Relaxed point defects in Mg2MoWN4 (Pbcm)

Each is one defect in a periodic cell, named by the atoms that it adds and removes. Nearby atoms may have rearranged, and its site needn't be the most stable one. Unless it was free, the lattice is the bulk crystal's, which may come from another functional.

One interstitial H atom (HMg16Mo8N32W8, net moment 1 μB), relaxed in r2SCAN with the lattice free:
65
Lattice="5.8314 -0.006 10.5577 -0.0052 5.0592 -10.5577 0 0 21.1154" pbc="T T T"
Mo 0.724 4.627 -7.922
N 0.738 4.648 -3.938
Mo 0.727 2.965 -2.641
N 0.738 4.648 -1.345
N 3.604 4.623 -1.337
Mg 0.727 1.26 0.003
Mg 2.178 3.794 0.005
N 0.74 2.937 1.342
N 3.632 2.959 1.346
W 2.184 2.113 2.637
Mo 0.724 4.627 2.639
W 3.643 4.641 2.636
N 2.198 0.431 3.925
N 0.739 2.935 3.933
N 3.632 2.96 3.926
Mg 0.724 1.258 5.268
Mg 3.65 1.259 5.266
Mg 2.18 3.794 5.273
Mg 5.103 3.792 5.269
N 2.213 2.081 6.612
N 5.092 2.142 6.602
N 3.626 4.623 6.627
N 0.756 4.656 6.601
W 2.187 0.41 7.916
Mo 0.782 2.886 7.916
W 3.648 2.946 7.916
N 2.213 2.081 9.221
N 5.092 2.142 9.23
N 3.626 4.623 9.205
N 0.756 4.656 9.231
Mg 0.724 1.258 10.565
Mg 3.65 1.259 10.566
Mg 2.18 3.794 10.56
Mg 5.103 3.792 10.563
N 2.198 0.431 11.907
N 5.092 0.403 11.899
N 0.739 2.935 11.899
N 3.632 2.96 11.907
W 2.184 2.113 13.195
Mo 5.104 2.094 13.195
W 3.643 4.641 13.197
N 2.201 0.431 14.484
N 5.092 0.401 14.489
N 0.74 2.937 14.491
N 3.632 2.959 14.487
Mg 0.727 1.26 15.829
Mg 3.648 1.256 15.825
Mg 2.178 3.794 15.827
Mg 5.109 3.789 15.84
N 2.2 2.092 17.186
N 5.08 2.079 17.165
N 3.604 4.623 17.17
W 2.184 0.409 18.474
Mo 5.102 0.409 18.474
W 3.628 2.918 18.474
H 5.158 3.834 18.474
N 2.2 2.092 19.762
N 5.08 2.079 19.783
Mg 3.648 1.256 21.123
Mg 5.109 3.789 21.108
N 2.201 0.431 22.464
N 5.092 0.401 22.459
Mo 5.104 2.094 23.752
N 5.092 0.403 25.049
Mo 5.083 0.517 29.032
